Relaxed structures: amorphous Nb81W19 oxide

A learned potential made each cell by melting and quenching, and DFT then relaxed it at 0 K.

A cell of the glass, with its volume free (Nb22O70W5), relaxed in r2SCAN+rVV10:
97
Lattice="11.75 0 0 0 11.75 0 0 0 11.75" pbc="T T T"
Nb 8.669 10.364 -0.001
O 4.634 11.02 0.011
O 9.968 0.014 0.053
O 3.132 7.627 0.365
O 2.332 3.276 0.555
Nb 11.147 6.867 0.623
O 7.009 11.383 0.631
O 0.619 0.649 0.699
O 11.272 3.387 0.734
O 4.61 4.441 1.13
O 7.122 6.55 1.234
O 1.884 9.853 1.267
O 9.959 7.857 1.58
O 6.054 8.783 1.572
Nb 5.448 10.476 1.623
W 1.021 3.868 1.683
O 0.98 7.496 1.815
O 8.644 10.122 1.984
W 0.824 11.118 1.97
O 11.526 5.407 2.249
Nb 2.817 8.253 2.173
O 2.307 5.179 2.554
O 4.314 7.023 2.58
O 11.165 10.19 2.641
O 3.89 9.773 2.733
Nb 4.262 5.003 2.887
Nb 6.444 7.287 2.903
O 0.975 2.786 2.996
Nb 9.569 9.024 3.15
O 1.621 0.035 3.32
O 5.877 11.297 3.27
O 6.048 5.536 3.484
O 8.109 7.797 3.533
O 4.345 3.106 3.579
Nb 0.578 6.574 3.591
O 10.862 7.526 3.929
O 2.087 7.801 3.946
O 5.749 8.638 4.355
O 3.814 0.485 4.564
Nb 4.98 10.279 4.701
O 3.74 5.332 4.88
O 9.584 9.625 4.967
W 4.277 2.073 5.078
O 0.841 5.379 5.133
O 6.009 1.942 5.539
O 3.3 9.777 5.534
O 2.848 3.105 5.86
O 0.27 8.715 5.878
Nb 2.407 5.211 6.106
O 5.772 11.051 6.179
Nb 2.015 8.759 6.419
O 9.521 6.911 6.566
Nb 10.108 8.75 6.585
O 2.564 6.972 6.798
O 4.138 1.552 7.129
Nb 6.265 0.895 7.353
O 8.553 9.351 7.499
O 7.956 0.231 7.572
O 1.301 1.477 7.774
O 2.158 4.304 7.831
O 10.869 10.172 7.818
W 2.667 2.485 7.897
O 6.705 2.608 8.041
O 1.676 9.572 8.005
O 8.337 4.699 8.272
Nb 9.528 6.115 8.324
O 10.946 7.792 8.391
Nb 9.124 10.79 8.668
O 5.519 0.255 9.014
O 10.989 5.084 9.02
O 10.175 0.593 9.171
O 1.723 7.646 9.436
Nb 0.216 9.053 9.358
O 3.128 2.501 9.633
Nb 7.371 3.511 9.619
O 8.538 7.058 9.552
O 5.523 3.839 10.076
O 0.622 10.866 10.108
O 7.711 10.974 10.102
O 0.199 2.405 10.221
O 9.318 3.208 10.242
O 9.905 9.763 10.155
O 3.363 5.203 10.345
Nb 11.397 0.617 10.613
O 7.196 1.879 10.639
Nb 10.883 3.984 10.617
O 5.819 7.255 10.552
Nb 5.991 0.435 10.835
O 7.516 5.059 10.802
Nb 2.282 6.576 10.814
O 11.725 8.131 11.107
Nb 4.074 3.475 11.22
W 7.363 6.865 11.151
O 0.89 5.511 11.538
O 10.049 5.633 11.531
O 4.851 1.825 11.625
O 8.091 8.576 11.551

A cell of the glass, with its volume free (Nb22O70W5), relaxed in r2SCAN+rVV10:
97
Lattice="11.5169 0 0 0 11.5169 0 0 0 11.5169" pbc="T T T"
O 4.311 7.12 0.095
Nb 5.492 11.217 0.213
O 0.114 4.144 0.268
O 11.153 7.814 0.303
O 6.939 6.03 0.403
O 4.88 1.46 0.616
O 9.229 3.132 0.654
O 4.746 4.348 0.785
O 3.809 10.483 1.035
O 2.546 5.114 1.33
O 6.787 8.284 1.487
O 1.558 2.41 1.721
O 6.406 10.735 1.737
O 1.848 8.68 1.962
Nb 0.735 4.347 2.097
O 9.181 7.24 2.128
Nb 7.391 6.246 2.153
O 10.897 9.838 2.176
Nb 10.891 7.855 2.315
W 9.002 2.819 2.39
O 1.454 11.329 2.394
O 9.679 1.07 2.495
O 7.199 2.547 2.478
O 0.294 6.183 2.457
W 2.796 10.048 2.493
O 8.441 4.771 2.668
O 10.739 3.566 2.844
Nb 3.989 4.517 2.751
O 4.168 2.717 2.912
O 5.962 4.911 2.891
O 3.823 6.61 3.041
O 4.565 9.102 3.17
Nb 6.632 9.442 3.177
Nb 11.052 11.438 3.166
Nb 2.194 1.846 3.335
O 8.499 9.621 3.41
O 3.526 0.295 3.545
O 2.009 3.972 3.552
O 6.67 7.366 3.626
O 0.589 1.322 4.136
O 6.097 11.19 4.162
Nb 6.962 3.69 4.254
W 3.539 7.786 4.337
O 10.91 8.13 4.258
O 8.639 2.996 4.44
O 2.557 9.449 4.355
O 10.497 10.721 4.722
O 4.177 4.63 4.779
Nb 4.868 0.811 4.858
O 1.976 7.03 4.934
O 5.881 2.422 5.222
Nb 9.146 9.297 5.248
O 3.148 2.175 5.265
O 7.111 5.26 5.253
O 7.055 9.127 5.315
Nb 6.956 7.177 5.625
O 8.833 7.417 5.618
O 4.776 7.564 5.592
Nb 0.344 7.442 5.977
Nb 3.598 3.731 6.312
O 4.626 0.062 6.542
O 11.291 5.837 6.473
O 10.712 8.897 6.742
O 8.822 10.439 6.728
O 2.159 4.617 7.112
O 5.123 4.663 7.228
O 6.749 6.837 7.416
O 1.502 7.434 7.47
O 0.097 11.386 7.682
O 3.973 2.423 7.754
O 6.934 0.826 7.905
W 10.263 10.406 8.005
Nb 5.048 0.991 8.238
Nb 1.009 5.693 8.29
W 6.013 5.509 8.573
O 7.468 4.708 8.949
O 9.212 0.042 9.033
O 11.385 4.305 9.039
O 11.042 6.821 8.979
Nb 7.865 1.312 9.508
O 5.759 7.114 9.533
O 10.567 9.332 9.452
O 6.006 2.379 9.592
O 9.103 2.701 9.667
O 4.524 0.164 9.759
O 2.14 5.918 9.807
O 4.793 4.871 9.909
Nb 10.121 7.62 10.34
Nb 10.237 4.05 10.524
O 8.248 8.104 10.475
O 3.018 3.101 10.568
O 9.52 5.698 10.718
O 5.789 9.574 10.767
O 7.234 0.476 11.018
Nb 4.701 2.936 10.983
Nb 6.475 7.881 11.093
Nb 3.45 5.635 11.197

A cell of the glass, with its volume free (Nb22O70W5), relaxed in r2SCAN+rVV10:
97
Lattice="11.6981 0 0 0 11.6981 0 0 0 11.6981" pbc="T T T"
O 5.325 2.948 0.05
Nb 9.916 6.451 0.181
O 2.47 0.328 0.337
O 10.176 10.491 0.279
Nb 4.133 1.518 0.459
O 8.093 7.03 0.476
W 2.736 10.249 0.456
Nb 1.78 6.145 0.644
O 3.449 7.082 0.622
O 2.483 4.409 0.712
O 5.16 0.025 0.843
O 10.137 3.244 0.892
O 5.699 8.749 0.929
O 7.964 0.073 0.996
O 11.541 5.529 0.96
Nb 11.201 9.156 1.104
Nb 6.638 10.452 1.354
O 1.027 7.709 1.874
O 10.066 7.909 1.906
O 3.375 2.099 2.07
O 9.16 5.5 2.094
O 3.139 9.887 2.077
O 7.813 9.142 2.267
O 0.671 3.308 2.436
Nb 8.038 7.312 2.391
Nb 2.441 3.682 2.578
Nb 10.713 4.5 2.62
O 11.61 10.212 2.642
O 2.251 5.706 2.81
O 4.552 4.28 2.957
O 6.42 6.507 3.118
O 6.478 11.01 3.269
O 11.492 5.725 3.642
W 1.459 7.196 3.669
O 10.05 3.228 3.952
O 2.893 8.061 3.986
Nb 5.416 5.246 4.148
O 8.759 7.273 4.203
O 0.165 8.373 4.421
O 11.139 0.603 4.54
O 2.319 3.76 4.517
Nb 11.134 10.357 4.515
O 9.364 10.218 4.607
O 8.348 1.001 4.728
Nb 7.316 10.917 4.917
Nb 9.885 1.855 5.173
O 6.383 4.014 5.261
O 4.081 5.724 5.338
O 7.269 9.034 5.47
O 1.399 6.479 5.575
O 5.986 11.604 5.932
W 8.407 7.603 5.999
Nb 2.53 4.704 6.122
O 7.645 5.976 6.278
O 0.075 9.94 6.287
O 10.138 7.663 6.387
O 9.074 3.57 6.476
Nb 0.51 8.051 6.562
O 3.476 3.323 6.918
O 0.762 4.038 6.862
W 7.399 3.981 6.855
O 10.705 1.639 6.953
O 8.22 11.479 7.033
O 6.873 2.266 7.231
O 2.181 8.451 7.374
W 6.742 0.374 7.823
O 7.999 8.178 7.782
Nb 0.175 2.684 7.95
O 2.74 5.643 7.907
O 4.776 0.855 8.032
O 0.251 7.147 8.176
O 1.754 1.782 8.303
O 6.153 10.301 8.336
Nb 3.677 2.18 8.542
O 7.136 4.602 8.516
Nb 2.188 7.103 8.799
O 4.795 3.626 9.181
Nb 7.375 9.212 9.22
O 7.315 0.683 9.478
O 11.135 3.28 9.523
O 9.058 10.099 9.55
O 3.767 7.567 9.665
O 6.429 7.865 10.044
O 3.503 1.781 10.368
Nb 6.068 4.159 10.447
O 9.642 1.304 10.529
O 1.498 6.441 10.546
O 9.676 5.193 10.55
O 7.769 3.393 10.84
Nb 9.658 3.224 10.884
O 3.971 9.604 11.015
Nb 8.822 11.373 10.974
O 7.146 10.194 11.079
O 5.578 5.747 11.177
O 10.791 7.891 11.186
Nb 4.906 7.72 11.254
O 1.143 9.5 11.696

A cell of the glass, with its volume free (Nb22O70W5), relaxed in r2SCAN+rVV10:
97
Lattice="11.7633 0 0 0 11.7633 0 0 0 11.7633" pbc="T T T"
O 3.776 6.998 0.077
Nb 4.089 11.111 0.132
O 7.906 6.845 0.217
O 8.713 10.683 0.348
O 1.412 1.793 0.37
W 7.157 11.662 0.432
O 10.142 2.171 0.55
O 8.453 4.358 0.502
Nb 3.426 5.125 0.529
O 11.211 11.389 0.499
O 1.477 8.098 0.888
O 5.426 0.798 0.958
O 5.66 5.48 1.166
O 4.121 9.535 1.228
Nb 11.676 1.278 1.266
O 7.794 1.525 1.38
O 4.04 3.382 1.391
O 3.134 0.161 1.616
Nb 3.502 7.893 1.771
Nb 4.13 1.716 2.128
O 3.02 5.838 2.167
O 6.929 10.678 2.19
O 5.128 7.546 2.663
O 11.489 2.659 2.754
O 0.602 0.416 2.898
Nb 6.161 5.943 3.022
O 9.263 8.701 3.057
O 6.71 4.053 3.157
O 10.129 5.174 3.313
O 2.497 8.732 3.268
W 8.116 10.089 3.448
O 2.644 2.145 3.452
O 7.809 6.609 3.528
O 11.557 7.472 3.529
O 5.314 1.643 3.572
O 9.102 11.506 3.847
Nb 9.718 6.939 3.911
W 1.048 1.726 4.161
O 8.76 2.624 4.326
Nb 10.482 3.565 4.292
Nb 6.729 2.625 4.402
Nb 1.061 8.554 4.373
O 5.152 5.731 4.584
O 7.246 9.635 4.844
O 0.626 3.406 4.889
O 0.288 10.113 4.89
O 10.872 1.426 5.012
O 7.22 0.975 5.406
O 1.533 0.636 5.528
Nb 9.069 0.932 5.673
O 9.92 6.969 5.714
O 6.089 3.588 5.782
O 10.127 4.431 5.864
O 1.821 7.781 5.879
O 9.899 11.126 6.413
Nb 5.54 5.44 6.455
Nb 0.015 11.413 6.487
O 7.032 6.209 6.753
O 4.048 6.64 7.045
O 9.175 1.888 7.27
Nb 10.595 5.752 7.309
O 0.543 6.318 7.395
O 11.665 1.129 7.616
Nb 2.397 7.26 7.638
O 0.582 10.148 7.684
O 5.08 4.286 8.066
O 2.89 9.013 8.067
O 10.819 4.056 8.225
O 2.938 2.593 8.645
Nb 10.506 2.286 8.714
O 2.602 5.441 8.748
O 9.713 6.602 8.661
W 3.716 4.181 9.242
Nb 1.675 9.882 9.373
O 1.553 0.029 9.492
O 1.547 7.673 9.546
O 10.12 0.102 9.658
O 7.504 5.879 9.787
O 0.203 2.325 9.932
O 9.163 2.769 10.014
Nb 2.023 1.756 10.187
O 9.093 8.969 10.214
O 0.083 9.484 10.448
Nb 8.978 7.152 10.487
O 4.812 5.03 10.58
O 3.032 10.039 10.657
O 3.58 0.839 10.802
O 7.609 0.923 10.782
Nb 10.241 10.542 10.809
O 2.883 3.578 10.878
O 6.683 3.269 11.08
Nb 6.789 5.164 11.343
O 10.696 6.864 11.284
Nb 0.828 7.163 11.263
O 5.926 10.62 11.301
W 8.403 2.614 11.697
O 1.544 5.52 11.672

A cell of the glass, with its volume free (Nb22O70W5), relaxed in r2SCAN+rVV10:
97
Lattice="11.9168 0 0 0 11.9168 0 0 0 11.9168" pbc="T T T"
O 11.451 5.652 0.268
O 0.739 3.569 0.618
O 2.17 9.801 0.711
O 3.005 5.02 1.045
O 11.402 8.668 1.174
O 9.823 3.256 1.369
Nb 1.153 9.614 2.05
O 11.9 11.212 2.18
O 5.508 4.242 2.681
Nb 3.657 4.592 2.722
O 1.377 7.728 2.694
O 3.004 2.768 2.981
O 9.816 5.464 3.237
O 9.519 10.649 3.241
O 11.826 3.34 3.253
Nb 9.933 3.518 3.269
O 3.84 6.417 3.381
O 10.013 1.406 3.494
O 1.895 4.892 3.641
O 2.17 10.175 3.63
W 11.142 0.036 3.674
O 8.04 3.435 3.778
O 7.204 5.959 4.006
O 0.703 1.026 4.149
Nb 1.496 2.833 4.125
Nb 2.114 6.809 4.072
Nb 6.473 4.238 4.324
Nb 8.977 6.725 4.387
O 10.303 8.219 4.512
O 7.867 8.596 4.529
O 5.891 2.172 4.577
W 9.22 9.76 4.784
O 4.411 11.288 4.942
O 4.238 4.316 5.106
O 11.056 10.947 5.149
O 0.537 6.4 5.232
O 10.21 3.537 5.286
O 2.654 8.147 5.31
Nb 3.012 10.056 5.322
O 3.19 1.863 5.635
O 8.282 11.24 5.58
Nb 4.977 1.082 5.656
O 1.495 3.575 5.796
O 9.222 5.875 5.905
O 6.594 4.703 6.254
O 1.85 10.9 6.428
Nb 3.34 3.66 6.609
O 9.521 9.584 6.775
O 6.268 0.368 6.947
O 2.363 5.659 6.918
O 4.228 9.416 6.905
Nb 9.593 3.937 6.959
O 8.162 2.793 7.063
W 0.52 6.492 7.052
O 0.542 1.228 7.191
O 4.929 2.426 7.218
O 11.729 8.15 7.17
O 11.198 5.367 7.533
Nb 8.135 11.035 7.5
O 6.168 7.16 7.632
O 4.461 4.915 7.92
O 6.882 9.761 7.861
Nb 6.471 5.305 7.993
O 10.773 2.958 8.071
W 1.275 11.832 8.085
O 8.478 5.207 8.183
Nb 5.249 8.757 8.227
Nb 6.671 1.922 8.258
O 2.094 3.305 8.288
O 8.185 0.724 8.51
Nb 10.496 9.115 8.494
O 0.111 10.543 8.483
O 3.137 11.776 8.487
Nb 3.045 5.963 8.836
O 1.326 6.779 8.774
O 9.48 7.585 8.844
Nb 0.46 2.71 9.042
O 6.531 3.627 9.022
O 9.314 10.416 9.032
O 4.042 7.462 9.128
O 1.142 0.977 9.625
O 5.76 1.057 9.696
O 5.034 9.868 9.78
Nb 8.751 6.139 9.944
Nb 4.402 11.669 9.941
O 6.958 6.196 9.984
O 0.437 4.301 10.143
O 11.466 8.575 10.21
O 2.935 4.999 10.408
O 11.064 2.195 10.655
O 9.493 4.555 10.652
O 9.613 7.167 11.414
O 3.666 0.026 11.453
O 1.317 7.057 11.569
Nb 10.832 3.632 11.72
Nb 1.518 5.092 11.734
W 11.415 7.555 11.704
